Relaxed surfaces of GaVO4 (P3121)

Miller indices refer to the conventional cell with roughly a = 5.1 Å, c = 11.6 Å. A slab's termination, or an adsorbate's site, needn't be the most stable one. Unless it was free, the lattice is the bulk crystal's, which may come from another functional.

A (01-12) slab with H2O added as an adsorbate (9 Ga, 2 H, 37 O and 9 V atoms), relaxed in r2SCAN with the first 38 atoms held:
57
Lattice="5.2598 0 0 0 14.7599 0 0 0 25.947" pbc="T T F"
O 0.567 7.588 7.065
O 2.604 0.316 7.261
O 3.412 2.991 7.801
O 0.761 10.405 7.795
O 2.965 5.985 8.031
O 2.765 12.346 8.119
V 1.322 6.497 8.176
Ga 3.746 13.884 8.242
O 0.396 5.08 8.307
O 0.143 13.131 8.319
V 2.779 1.54 8.466
Ga 0.158 8.821 8.463
Ga 3.941 4.537 8.613
V 1.224 11.833 8.613
O 3.912 0.628 9.379
O 1.409 1.876 9.488
O 1.175 7.591 9.494
O 4.01 9.234 9.614
O 1.38 11.383 10.249
O 4.038 3.981 10.375
Ga 1.432 1.531 11.286
O 0.759 5.663 11.333
V 4.065 8.914 11.29
O 3.448 13.159 11.328
O 0.403 0.061 11.649
O 3.122 7.527 11.605
V 5.02 4.334 11.724
Ga 2.395 11.714 11.724
O 3.122 1.142 11.842
O 0.403 8.608 11.798
O 0.759 3.006 12.114
O 3.448 10.269 12.119
Ga 1.432 7.138 12.161
V 4.065 14.515 12.157
O 4.038 4.687 13.072
O 1.38 12.045 13.198
O 4.01 14.195 13.833
O 1.409 6.793 13.959
O 3.892 8.107 14.045
O 1.107 1.159 14.552
V 1.232 11.63 14.847
Ga 4.221 4.283 14.862
V 2.784 7.176 14.97
O 0.155 10.331 15.146
Ga 0.007 14.587 15.093
O 0.707 3.928 15.207
Ga 3.752 9.587 15.211
O 2.776 11.129 15.338
O 3.334 2.766 15.421
V 1.59 2.498 15.576
O 3.505 5.776 15.637
O 0.768 13.046 15.692
H 3.904 1.451 16.219
O 2.601 8.396 16.179
O 4.369 0.636 16.589
H 5.108 1.057 17.11
O 1.259 2.017 17.086

A (01-12) slab with H2O added as an adsorbate (9 Ga, 2 H, 37 O and 9 V atoms), relaxed in r2SCAN with the first 38 atoms held:
57
Lattice="5.2598 0 0 0 14.7599 0 0 0 25.947" pbc="T T F"
O 0.567 7.588 7.065
O 2.604 0.316 7.261
O 3.412 2.991 7.801
O 0.761 10.405 7.795
O 2.965 5.985 8.031
O 2.765 12.346 8.119
V 1.322 6.497 8.176
Ga 3.746 13.884 8.242
O 0.396 5.08 8.307
O 0.143 13.131 8.319
V 2.779 1.54 8.466
Ga 0.158 8.821 8.463
Ga 3.941 4.537 8.613
V 1.224 11.833 8.613
O 3.912 0.628 9.379
O 1.409 1.876 9.488
O 1.175 7.591 9.494
O 4.01 9.234 9.614
O 1.38 11.383 10.249
O 4.038 3.981 10.375
Ga 1.432 1.531 11.286
O 0.759 5.663 11.333
V 4.065 8.914 11.29
O 3.448 13.159 11.328
O 0.403 0.061 11.649
O 3.122 7.527 11.605
V 5.02 4.334 11.724
Ga 2.395 11.714 11.724
O 3.122 1.142 11.842
O 0.403 8.608 11.798
O 0.759 3.006 12.114
O 3.448 10.269 12.119
Ga 1.432 7.138 12.161
V 4.065 14.515 12.157
O 4.038 4.687 13.072
O 1.38 12.045 13.198
O 4.01 14.195 13.833
O 1.409 6.793 13.959
O 1.136 1.127 13.948
O 3.566 8.294 14.655
Ga 3.875 4.218 14.857
V 1.488 11.695 14.858
Ga 0.161 14.632 14.976
O 0.505 10.349 15.091
O 0.323 3.636 15.172
V 1.263 2.226 15.271
V 2.436 7.119 15.274
O 2.897 2.744 15.411
Ga 4.108 9.763 15.513
O 3.04 11.236 15.456
O 0.88 13.086 15.642
O 3.295 5.687 15.756
O 0.528 1.109 16.379
O 1.627 7.782 16.563
H 0.381 8.467 16.95
O 4.748 8.983 17.178
H 4.141 8.354 17.592

A (01-12) slab with NH3 added as an adsorbate (9 Ga, 3 H, 1 N, 36 O and 9 V atoms), relaxed in r2SCAN with the first 38 atoms held:
58
Lattice="5.2598 0 0 0 14.7599 0 0 0 25.947" pbc="T T F"
O 0.567 7.588 7.065
O 2.604 0.316 7.261
O 3.412 2.991 7.801
O 0.761 10.405 7.795
O 2.965 5.985 8.031
O 2.765 12.346 8.119
V 1.322 6.497 8.176
Ga 3.746 13.884 8.242
O 0.396 5.08 8.307
O 0.143 13.131 8.319
V 2.779 1.54 8.466
Ga 0.158 8.821 8.463
Ga 3.941 4.537 8.613
V 1.224 11.833 8.613
O 3.912 0.628 9.379
O 1.409 1.876 9.488
O 1.175 7.591 9.494
O 4.01 9.234 9.614
O 1.38 11.383 10.249
O 4.038 3.981 10.375
Ga 1.432 1.531 11.286
O 0.759 5.663 11.333
V 4.065 8.914 11.29
O 3.448 13.159 11.328
O 0.403 0.061 11.649
O 3.122 7.527 11.605
V 5.02 4.334 11.724
Ga 2.395 11.714 11.724
O 3.122 1.142 11.842
O 0.403 8.608 11.798
O 0.759 3.006 12.114
O 3.448 10.269 12.119
Ga 1.432 7.138 12.161
V 4.065 14.515 12.157
O 4.038 4.687 13.072
O 1.38 12.045 13.198
O 4.01 14.195 13.833
O 1.409 6.793 13.959
O 3.89 8.114 14.045
O 0.993 1.178 14.569
V 1.222 11.647 14.848
Ga 4.221 4.268 14.861
V 2.784 7.175 14.97
O 3.279 2.755 15.248
Ga 3.737 9.596 15.198
O 0.135 10.356 15.156
Ga 5.18 14.618 15.159
O 0.651 3.899 15.407
O 2.762 11.139 15.358
V 1.6 2.465 15.591
O 3.504 5.777 15.629
O 0.77 13.066 15.69
O 2.601 8.4 16.18
H 3.508 0.965 16.807
N 4.351 0.389 16.874
O 1.505 1.865 17.108
H 5.085 0.961 17.323
H 4.146 14.349 17.464

A (01-12) slab (9 Ga, 36 O and 9 V atoms), relaxed in r2SCAN with the first 38 atoms held:
54
Lattice="5.2598 0 0 0 14.7599 0 0 0 25.947" pbc="T T F"
O 0.567 7.588 7.065
O 2.604 0.316 7.261
O 3.412 2.991 7.801
O 0.761 10.405 7.795
O 2.965 5.985 8.031
O 2.765 12.346 8.119
V 1.322 6.497 8.176
Ga 3.746 13.884 8.242
O 0.396 5.08 8.307
O 0.143 13.131 8.319
V 2.779 1.54 8.466
Ga 0.158 8.821 8.463
Ga 3.941 4.537 8.613
V 1.224 11.833 8.613
O 3.912 0.628 9.379
O 1.409 1.876 9.488
O 1.175 7.591 9.494
O 4.01 9.234 9.614
O 1.38 11.383 10.249
O 4.038 3.981 10.375
Ga 1.432 1.531 11.286
O 0.759 5.663 11.333
V 4.065 8.914 11.29
O 3.448 13.159 11.328
O 0.403 0.061 11.649
O 3.122 7.527 11.605
V 5.02 4.334 11.724
Ga 2.395 11.714 11.724
O 3.122 1.142 11.842
O 0.403 8.608 11.798
O 0.759 3.006 12.114
O 3.448 10.269 12.119
Ga 1.432 7.138 12.161
V 4.065 14.515 12.157
O 4.038 4.687 13.072
O 1.38 12.045 13.198
O 4.01 14.195 13.833
O 1.409 6.793 13.959
O 3.898 8.105 14.041
O 1.174 1.15 14.301
V 1.246 11.602 14.847
Ga 0.273 14.503 14.781
Ga 4.231 4.243 14.872
V 2.789 7.158 14.966
O 0.711 3.891 15.209
Ga 3.764 9.551 15.229
O 0.163 10.325 15.157
O 2.789 11.108 15.317
O 3.312 2.765 15.376
V 1.61 2.439 15.508
O 3.523 5.774 15.615
O 0.777 13.046 15.688
O 2.617 8.383 16.189
O 1.256 1.805 16.926
